Relaxed surfaces of Co2Al9 (P21/c)

Miller indices refer to the conventional cell with roughly a = 6.2 Å, b = 6.2 Å, c = 8.5 Å, beta = 94.8°. A slab's termination, or an adsorbate's site, needn't be the most stable one. Unless it was free, the lattice is the bulk crystal's, which may come from another functional.

A (111) slab (36 Al and 8 Co atoms), relaxed in r2SCAN:
44
Lattice="8.7526 0 0 -3.9111 9.7644 0 0 0 20.9835" pbc="T T F"
Al -0.381 6.074 7.103
Al 1.153 8.285 7.205
Al -1.465 8.825 7.419
Al 3.156 1.637 7.45
Al 1.011 3.62 7.649
Al 0.599 0.931 7.897
Co 7.678 2.575 7.964
Al 6.806 0.432 8.191
Al 2.349 5.972 8.18
Al 5.001 5.35 8.286
Co 3.225 3.775 8.527
Al 5.375 2.642 8.649
Al 4.633 8.028 8.57
Co -2.006 6.908 8.659
Al -1.247 4.611 9.151
Co 2.309 8.14 9.28
Al 4.392 0.052 9.412
Al 0.169 6.936 9.683
Al 2.428 1.934 10.052
Al -2.06 8.939 10.133
Al -0.38 2.243 10.161
Al 1.466 4.409 10.281
Al 4.16 4.112 10.703
Al 6.006 6.278 10.823
Al 3.198 6.587 10.932
Al 3.775 9.346 10.85
Al 5.457 1.585 11.3
Al 1.234 8.469 11.572
Co 3.317 0.381 11.704
Al 6.873 3.91 11.833
Co 7.632 1.613 12.325
Al 0.251 5.879 12.334
Al 0.993 0.493 12.414
Co 2.401 4.746 12.456
Al 0.625 3.171 12.698
Al 3.277 2.549 12.803
Al -1.18 8.089 12.793
Co -2.052 5.946 13.019
Al 5.027 7.59 13.086
Al 4.615 4.901 13.334
Al 2.47 6.884 13.533
Al 3.18 9.46 13.564
Al 4.472 0.236 13.779
Al 6.007 2.447 13.881

A (111) slab with Cl added as an adsorbate (36 Al, 1 Cl and 8 Co atoms), relaxed in r2SCAN with the first 22 atoms held:
45
Lattice="8.7526 0 0 -3.9111 9.7644 0 0 0 20.9835" pbc="T T F"
Al -0.381 6.074 5.853
Al 1.153 8.285 5.955
Al 3.156 1.637 6.2
Al -1.465 8.825 6.169
Al 1.011 3.62 6.399
Al 0.599 0.931 6.647
Co 7.678 2.575 6.714
Al 6.806 0.432 6.941
Al 2.349 5.972 6.93
Al 5.001 5.35 7.036
Co 3.225 3.775 7.277
Al 4.633 8.028 7.32
Al 5.375 2.642 7.399
Co -2.006 6.908 7.409
Al -1.247 4.611 7.901
Co 2.309 8.14 8.03
Al 4.392 0.052 8.162
Al 0.169 6.936 8.433
Al 2.428 1.934 8.802
Al -0.38 2.243 8.911
Al -2.06 8.939 8.883
Al 1.466 4.409 9.031
Al 4.155 4.118 9.446
Al 5.984 6.275 9.554
Al 3.747 9.342 9.62
Al 3.163 6.59 9.682
Al 5.457 1.587 10.034
Al 1.178 8.477 10.357
Co 3.315 0.374 10.493
Al 6.853 3.9 10.613
Al 0.991 0.509 11.148
Co 7.638 1.621 11.057
Al 0.216 5.899 11.059
Co 2.383 4.75 11.207
Al 0.609 3.189 11.445
Al 3.254 2.549 11.543
Co -2.087 5.965 11.736
Al -1.221 8.132 11.696
Al 4.985 7.607 11.782
Al 4.591 4.906 12.068
Al 2.45 6.89 12.289
Al 3.121 9.493 12.31
Al 4.414 0.288 12.621
Al 6.015 2.372 12.639
Cl -0.613 8.818 14.102

A (111) slab with Cl added as an adsorbate (36 Al, 1 Cl and 8 Co atoms), relaxed in r2SCAN with the first 22 atoms held:
45
Lattice="8.7526 0 0 -3.9111 9.7644 0 0 0 20.9835" pbc="T T F"
Al -0.381 6.074 5.853
Al 1.153 8.285 5.955
Al 3.156 1.637 6.2
Al -1.465 8.825 6.169
Al 1.011 3.62 6.399
Al 0.599 0.931 6.647
Co 7.678 2.575 6.714
Al 6.806 0.432 6.941
Al 2.349 5.972 6.93
Al 5.001 5.35 7.036
Co 3.225 3.775 7.277
Al 4.633 8.028 7.32
Al 5.375 2.642 7.399
Co -2.006 6.908 7.409
Al -1.247 4.611 7.901
Co 2.309 8.14 8.03
Al 4.392 0.052 8.162
Al 0.169 6.936 8.433
Al 2.428 1.934 8.802
Al -0.38 2.243 8.911
Al -2.06 8.939 8.883
Al 1.466 4.409 9.031
Al 4.16 4.1 9.445
Al 6.018 6.268 9.573
Al 3.785 9.339 9.604
Al 3.205 6.585 9.679
Al 5.467 1.582 10.071
Al 1.241 8.478 10.32
Co 3.33 0.393 10.444
Al 6.842 3.88 10.67
Co 7.643 1.6 11.068
Al 0.248 5.877 11.076
Al 1.012 0.508 11.155
Co 2.397 4.748 11.203
Al 0.632 3.164 11.452
Al -1.159 8.115 11.549
Al 3.318 2.566 11.591
Co -2.045 5.977 11.766
Al 5.038 7.624 11.827
Al 4.605 4.958 12.023
Al 2.47 6.892 12.282
Al 3.185 9.459 12.323
Al 4.481 0.29 12.516
Al 6.19 2.364 12.839
Cl 6.621 3.058 14.81

A (111) slab with OH added as an adsorbate (36 Al, 8 Co, 1 H and 1 O atoms), relaxed in r2SCAN with the first 22 atoms held:
46
Lattice="8.7526 0 0 -3.9111 9.7644 0 0 0 20.9835" pbc="T T F"
Al -0.381 6.074 5.853
Al 1.153 8.285 5.955
Al 3.156 1.637 6.2
Al -1.465 8.825 6.169
Al 1.011 3.62 6.399
Al 0.599 0.931 6.647
Co 7.678 2.575 6.714
Al 6.806 0.432 6.941
Al 2.349 5.972 6.93
Al 5.001 5.35 7.036
Co 3.225 3.775 7.277
Al 4.633 8.028 7.32
Al 5.375 2.642 7.399
Co -2.006 6.908 7.409
Al -1.247 4.611 7.901
Co 2.309 8.14 8.03
Al 4.392 0.052 8.162
Al 0.169 6.936 8.433
Al 2.428 1.934 8.802
Al -0.38 2.243 8.911
Al -2.06 8.939 8.883
Al 1.466 4.409 9.031
Al 4.159 4.116 9.445
Al 5.995 6.269 9.555
Al 3.747 9.342 9.619
Al 3.162 6.588 9.678
Al 5.458 1.588 10.039
Al 1.168 8.475 10.35
Co 3.317 0.377 10.473
Al 6.861 3.902 10.62
Al 1.003 0.513 11.133
Co 7.64 1.62 11.063
Al 0.217 5.906 11.076
Co 2.391 4.747 11.205
Al 0.615 3.188 11.44
Al 3.257 2.54 11.539
Co -2.078 5.972 11.741
Al 5.002 7.605 11.761
Al -1.194 8.15 11.828
Al 4.604 4.901 12.064
Al 2.466 6.889 12.284
Al 3.134 9.486 12.31
Al 4.433 0.278 12.597
Al 6.017 2.377 12.651
O -0.558 8.862 13.486
H -0.255 8.264 14.177

A (111) slab with OH added as an adsorbate (36 Al, 8 Co, 1 H and 1 O atoms), relaxed in r2SCAN with the first 22 atoms held:
46
Lattice="8.7526 0 0 -3.9111 9.7644 0 0 0 20.9835" pbc="T T F"
Al -0.381 6.074 5.853
Al 1.153 8.285 5.955
Al 3.156 1.637 6.2
Al -1.465 8.825 6.169
Al 1.011 3.62 6.399
Al 0.599 0.931 6.647
Co 7.678 2.575 6.714
Al 6.806 0.432 6.941
Al 2.349 5.972 6.93
Al 5.001 5.35 7.036
Co 3.225 3.775 7.277
Al 4.633 8.028 7.32
Al 5.375 2.642 7.399
Co -2.006 6.908 7.409
Al -1.247 4.611 7.901
Co 2.309 8.14 8.03
Al 4.392 0.052 8.162
Al 0.169 6.936 8.433
Al 2.428 1.934 8.802
Al -0.38 2.243 8.911
Al -2.06 8.939 8.883
Al 1.466 4.409 9.031
Al 4.162 4.099 9.445
Al 6.02 6.268 9.572
Al 3.786 9.344 9.6
Al 3.206 6.585 9.678
Al 5.468 1.585 10.075
Al 1.242 8.479 10.32
Co 3.332 0.392 10.44
Al 6.839 3.877 10.687
Co 7.645 1.599 11.075
Al 0.247 5.875 11.078
Al 1.013 0.501 11.156
Co 2.399 4.749 11.203
Al 0.642 3.157 11.426
Al 3.323 2.566 11.589
Al -1.155 8.116 11.553
Co -2.046 5.98 11.761
Al 5.042 7.627 11.825
Al 4.605 4.968 12.019
Al 2.471 6.89 12.28
Al 3.184 9.45 12.317
Al 4.477 0.292 12.516
Al 6.21 2.339 12.877
O 6.396 2.904 14.482
H 7.176 3.367 14.785
